Relaxed structures: In0.3125Al0.6875P/Ge on Ge(110)

Each layer is strained to the substrate's lattice, and an alloy is one quasirandom cell.

A superlattice of the two layers (Al22Ge64In10P32), relaxed in r2SCAN:
128
Lattice="7.9903 0 0 0 11.3 0 0 0 31.6872" pbc="T T T"
P 1.998 9.748 0.938
P 5.986 4.147 1.022
P 2.004 4.174 1.02
Al 4.01 5.514 1.013
Al 7.974 5.516 1.042
In 4.02 11.261 1.004
In 7.963 11.254 0.958
P 5.991 9.661 1.06
P 0.002 1.484 2.983
Al 2.015 2.761 2.962
Al 5.978 2.754 2.997
P 4.103 6.817 2.982
P 7.886 6.852 3.005
In 2.017 8.253 2.968
Al 5.976 8.255 2.966
P 3.995 1.398 3.111
P 1.999 4.265 4.799
P 5.992 4.153 4.941
Al 4.025 5.518 4.945
Al 7.961 5.523 4.949
P 5.89 9.653 4.898
Al 4.029 11.167 4.939
In 7.958 11.153 4.919
P 2.1 9.767 5.007
P 4.112 1.312 6.807
In 2.021 2.762 6.843
P 7.883 1.402 6.894
Al 5.978 2.763 6.867
P 0.002 6.925 6.882
P 3.993 6.901 6.893
Al 2.014 8.281 6.858
Al 5.977 8.265 6.853
P 1.996 9.684 8.742
P 5.98 4.128 8.822
Al 4.021 5.512 8.842
Al 7.961 5.518 8.84
P 5.992 9.572 8.834
P 2.006 4.231 8.915
In 4.028 11.173 8.879
In 7.955 11.172 8.879
P 0.003 1.491 10.838
Al 2.012 2.793 10.808
Al 5.981 2.779 10.808
P 4.108 6.82 10.813
P 7.879 6.846 10.816
In 2.013 8.25 10.806
Al 5.978 8.257 10.785
P 3.996 1.41 10.924
P 1.998 4.25 12.663
P 5.89 9.684 12.674
P 5.993 4.129 12.772
Al 4.025 5.506 12.779
Al 7.962 5.511 12.769
P 2.098 9.79 12.814
Al 4.026 11.172 12.765
In 7.957 11.169 12.792
P -0.001 7.016 14.649
P 4.095 1.269 14.686
Al 5.972 2.738 14.704
In 2.029 2.773 14.726
P 3.996 6.987 14.68
Al 2.014 8.366 14.696
Al 5.976 8.364 14.655
P 7.9 1.368 14.819
Ge 5.981 4.297 16.627
Ge 1.994 9.919 16.629
Ge 5.995 9.886 16.63
Ge 4.013 0.026 16.695
Ge 7.972 0.031 16.742
Ge 2.005 4.384 16.741
Ge 4.018 5.758 16.717
Ge 7.966 5.751 16.68
Ge 4 1.541 18.644
Ge 7.985 1.539 18.68
Ge 1.996 2.96 18.715
Ge 5.994 2.97 18.681
Ge 4.001 7.219 18.686
Ge 7.984 7.205 18.667
Ge 1.994 8.622 18.695
Ge 5.996 8.621 18.712
Ge 0.002 0.139 20.685
Ge 3.993 0.138 20.662
Ge 1.998 4.355 20.718
Ge 5.991 4.361 20.691
Ge 0.002 5.77 20.662
Ge 3.992 5.773 20.669
Ge 1.996 10.019 20.698
Ge 5.994 10.028 20.707
Ge 3.995 1.548 22.666
Ge 7.989 1.552 22.677
Ge 1.998 2.96 22.719
Ge 5.991 2.962 22.697
Ge -0.001 7.185 22.669
Ge 3.995 7.185 22.673
Ge 1.997 8.601 22.692
Ge 5.992 8.602 22.699
Ge 3.996 0.128 24.658
Ge 7.988 0.129 24.658
Ge 1.998 4.368 24.719
Ge 5.991 4.366 24.705
Ge 3.995 5.784 24.684
Ge 7.989 5.783 24.683
Ge 1.997 10.02 24.687
Ge 5.992 10.015 24.702
Ge 3.995 1.523 26.663
Ge 7.989 1.527 26.655
Ge 1.997 2.941 26.712
Ge 5.991 2.942 26.705
Ge 0 7.206 26.677
Ge 3.993 7.207 26.675
Ge 1.997 8.619 26.693
Ge 5.992 8.617 26.72
Ge 0 0.13 28.652
Ge 3.994 0.128 28.67
Ge 1.998 4.391 28.691
Ge 5.991 4.402 28.68
Ge 0.002 5.8 28.671
Ge 3.992 5.802 28.667
Ge 1.995 10.005 28.718
Ge 5.994 10.007 28.752
Ge 4.003 1.545 30.649
Ge 7.982 1.547 30.621
Ge 1.997 2.946 30.67
Ge 5.993 2.952 30.652
Ge 1.995 8.482 30.658
Ge 5.994 8.48 30.704
Ge 0.001 7.054 30.764
Ge 3.993 7.063 30.753
